Relaxed structures: Pnma NiGe(001) on Pm-3n Nb3Au(100)

3 cells of NiGe(001) on 2 of Nb3Au(100), with [100] along [010]; the film is strained by +1.3% and −2.1% in the plane and +0.8% along its normal. The learned potential PET-MAD placed the film on the substrate, for up to three pairs of terminations. DFT then relaxed up to 6 Å on each side of the interface, with the rest of the substrate held and the rest of the film rigid, and the same atoms of each slab alone.

The interface (10 Au, 24 Ge, 30 Nb and 24 Ni atoms), relaxed in r2SCAN+rVV10:
88
Lattice="5.2034 0 0 0 10.4067 0 0 0 38.4" pbc="T T F"
Au 2.603 2.583 7.673
Au 2.603 7.787 7.673
Nb 1.238 5.186 7.789
Nb 3.96 5.188 7.795
Nb 1.238 10.39 7.789
Nb 3.96 10.392 7.795
Nb 0.001 2.594 8.812
Nb 0.001 7.797 8.812
Nb 2.601 1.298 10.225
Nb 2.598 3.907 10.218
Nb 2.601 6.502 10.225
Nb 2.598 9.11 10.218
Au 0.001 5.194 10.294
Au 0.001 10.397 10.294
Nb 5.201 2.594 11.474
Nb 5.201 7.797 11.474
Nb 1.301 0 12.826
Nb 3.902 0 12.826
Au 2.602 2.602 12.826
Nb 1.301 5.203 12.826
Nb 3.902 5.203 12.826
Au 2.602 7.805 12.826
Nb 0.001 2.571 14.107
Nb 0.004 7.85 14.107
Nb 2.673 1.285 15.403
Nb 2.563 3.9 15.377
Au 5.096 5.209 15.358
Nb 2.562 6.514 15.383
Nb 2.67 9.13 15.401
Au 0.094 0.006 15.517
Nb 0.059 2.672 16.749
Nb 0.061 7.745 16.749
Nb 1.335 5.21 17.777
Au 2.676 2.63 17.866
Au 2.679 7.793 17.868
Nb 3.97 0.009 18.027
Nb 1.282 0.008 18.264
Nb 4.008 5.211 18.276
Nb 0.088 2.359 19.454
Nb 0.09 8.07 19.454
Ge 2.654 1.79 20.237
Ge 2.655 8.646 20.236
Ge 2.073 5.22 20.287
Ni 4.115 0.015 20.811
Ni 3.868 3.782 20.987
Ni 3.868 6.655 20.988
Ni 1.392 0.014 21.281
Ni 1.347 3.403 21.641
Ni 1.347 7.035 21.643
Ge 5.012 1.732 22.171
Ge 5.012 8.706 22.171
Ge 5.127 5.218 22.254
Ge 2.969 0.016 23.045
Ge 3.016 3.492 23.248
Ge 3.016 6.947 23.25
Ni 1.442 1.733 23.867
Ni 1.459 5.219 23.942
Ni 1.442 8.706 23.867
Ni 4.032 1.693 24.426
Ni 4.032 8.746 24.427
Ni 4.068 5.219 24.523
Ge 0.428 0.016 25.149
Ge 0.406 3.452 25.139
Ge 0.406 6.987 25.139
Ge 2.43 1.75 26.144
Ge 2.43 5.219 26.144
Ge 2.43 8.688 26.144
Ni 3.989 0.018 26.795
Ni 3.989 3.487 26.795
Ni 3.989 6.956 26.795
Ni 1.409 0.015 27.41
Ni 1.409 3.484 27.41
Ni 1.409 6.953 27.41
Ge 5.063 1.752 27.998
Ge 5.063 5.221 27.998
Ge 5.063 8.69 27.998
Ge 3.011 0.016 29.122
Ge 3.011 3.484 29.122
Ge 3.011 6.953 29.122
Ni 1.483 1.751 29.665
Ni 1.483 5.22 29.665
Ni 1.483 8.689 29.665
Ni 4.144 1.749 30.206
Ni 4.144 5.218 30.206
Ni 4.144 8.687 30.206
Ge 0.407 0.013 30.77
Ge 0.407 3.482 30.77
Ge 0.407 6.951 30.77

The strained slab of Pnma NiGe(001) alone (24 Ge and 24 Ni atoms), relaxed in r2SCAN+rVV10:
48
Lattice="5.2034 0 0 0 10.4067 0 0 0 24" pbc="T T F"
Ge 2.432 1.75 6.758
Ge 2.422 5.219 6.765
Ge 2.427 8.689 6.761
Ni 3.929 0.014 7.437
Ni 3.928 3.487 7.438
Ni 3.928 6.952 7.439
Ni 1.413 0.018 7.981
Ni 1.413 3.478 7.982
Ni 1.414 6.957 7.984
Ge 5.061 1.75 8.499
Ge 5.068 5.219 8.496
Ge 5.064 8.688 8.498
Ge 3.024 0.016 9.624
Ge 3.024 3.484 9.624
Ge 3.025 6.954 9.625
Ni 1.45 1.75 10.235
Ni 1.451 5.219 10.236
Ni 1.451 8.689 10.235
Ni 4.069 1.75 10.868
Ni 4.069 5.219 10.868
Ni 4.069 8.689 10.868
Ge 0.429 0.016 11.494
Ge 0.429 3.484 11.494
Ge 0.429 6.954 11.494
Ge 2.438 1.749 12.507
Ge 2.438 5.218 12.507
Ge 2.438 8.687 12.507
Ni 3.996 0.017 13.158
Ni 3.996 3.486 13.158
Ni 3.996 6.955 13.158
Ni 1.417 0.015 13.773
Ni 1.417 3.483 13.773
Ni 1.417 6.952 13.773
Ge 5.071 1.751 14.361
Ge 5.071 5.22 14.361
Ge 5.071 8.689 14.361
Ge 3.019 0.015 15.485
Ge 3.019 3.484 15.485
Ge 3.019 6.953 15.485
Ni 1.491 1.75 16.027
Ni 1.491 5.219 16.027
Ni 1.491 8.688 16.027
Ni 4.152 1.748 16.569
Ni 4.152 5.217 16.569
Ni 4.152 8.686 16.569
Ge 0.415 0.012 17.133
Ge 0.415 3.481 17.133
Ge 0.415 6.95 17.133

The interface (10 Au, 24 Ge, 30 Nb and 24 Ni atoms), relaxed in r2SCAN+rVV10:
88
Lattice="5.2034 0 0 0 10.4067 0 0 0 38.4" pbc="T T F"
Nb 5.193 2.581 7.513
Nb 5.193 7.784 7.513
Au 0.007 5.185 8.55
Au 0.007 10.388 8.55
Nb 2.603 1.326 8.733
Nb 2.607 3.86 8.728
Nb 2.603 6.529 8.733
Nb 2.607 9.064 8.728
Nb 0.004 2.588 9.937
Nb 0.004 7.791 9.937
Nb 1.302 5.195 11.218
Nb 3.904 5.197 11.216
Nb 1.302 10.398 11.218
Nb 3.904 10.4 11.216
Au 2.605 2.594 11.281
Au 2.605 7.797 11.281
Nb 0 2.602 12.551
Nb 0 7.805 12.551
Au 0 0 13.852
Nb 2.602 1.301 13.852
Nb 2.602 3.902 13.852
Au 0 5.203 13.852
Nb 2.602 6.504 13.852
Nb 2.602 9.106 13.852
Nb 5.196 2.596 15.175
Nb 5.199 7.808 15.175
Nb 3.817 5.2 16.311
Nb 1.363 10.402 16.336
Nb 1.238 5.204 16.427
Nb 3.959 0 16.5
Au 2.588 2.62 16.501
Au 2.593 7.782 16.5
Nb 0.007 2.575 17.799
Nb 0.009 7.822 17.8
Au 4.883 5.198 18.726
Au 0.371 10.402 18.861
Nb 2.812 1.328 19.056
Nb 2.813 9.07 19.056
Nb 2.233 3.865 19.243
Nb 2.233 6.533 19.243
Ge 4.603 3.342 20.418
Ge 4.603 7.053 20.418
Ni 0.849 1.642 21.029
Ni 0.85 8.754 21.028
Ge 4.266 10.401 20.954
Ni 0.773 5.197 21.156
Ni 3.365 5.197 21.599
Ni 3.336 1.908 21.78
Ni 3.336 8.487 21.779
Ge 1.765 3.496 22.34
Ge 1.766 6.899 22.34
Ge 1.851 10.401 22.355
Ge 4.929 5.197 23.34
Ge 5.005 1.755 23.385
Ge 5.006 8.639 23.385
Ni 3.404 3.458 24.029
Ni 3.404 6.936 24.029
Ni 3.429 10.4 24.047
Ni 0.809 3.497 24.634
Ni 0.809 6.897 24.633
Ni 0.815 10.4 24.628
Ge 2.378 1.734 25.304
Ge 2.393 5.197 25.303
Ge 2.378 8.66 25.304
Ge 4.394 3.462 26.303
Ge 4.394 6.931 26.303
Ge 4.394 10.4 26.303
Ni 0.749 1.73 26.954
Ni 0.749 5.199 26.954
Ni 0.749 8.668 26.954
Ni 3.373 1.727 27.57
Ni 3.373 5.196 27.57
Ni 3.373 8.665 27.57
Ge 1.823 3.464 28.158
Ge 1.823 6.933 28.158
Ge 1.823 10.402 28.158
Ge 4.975 1.728 29.281
Ge 4.975 5.197 29.281
Ge 4.975 8.665 29.281
Ni 3.447 3.463 29.824
Ni 3.447 6.932 29.824
Ni 3.447 10.401 29.824
Ni 0.905 3.461 30.365
Ni 0.905 6.93 30.365
Ni 0.905 10.399 30.365
Ge 2.371 1.725 30.93
Ge 2.371 5.194 30.93
Ge 2.371 8.663 30.93
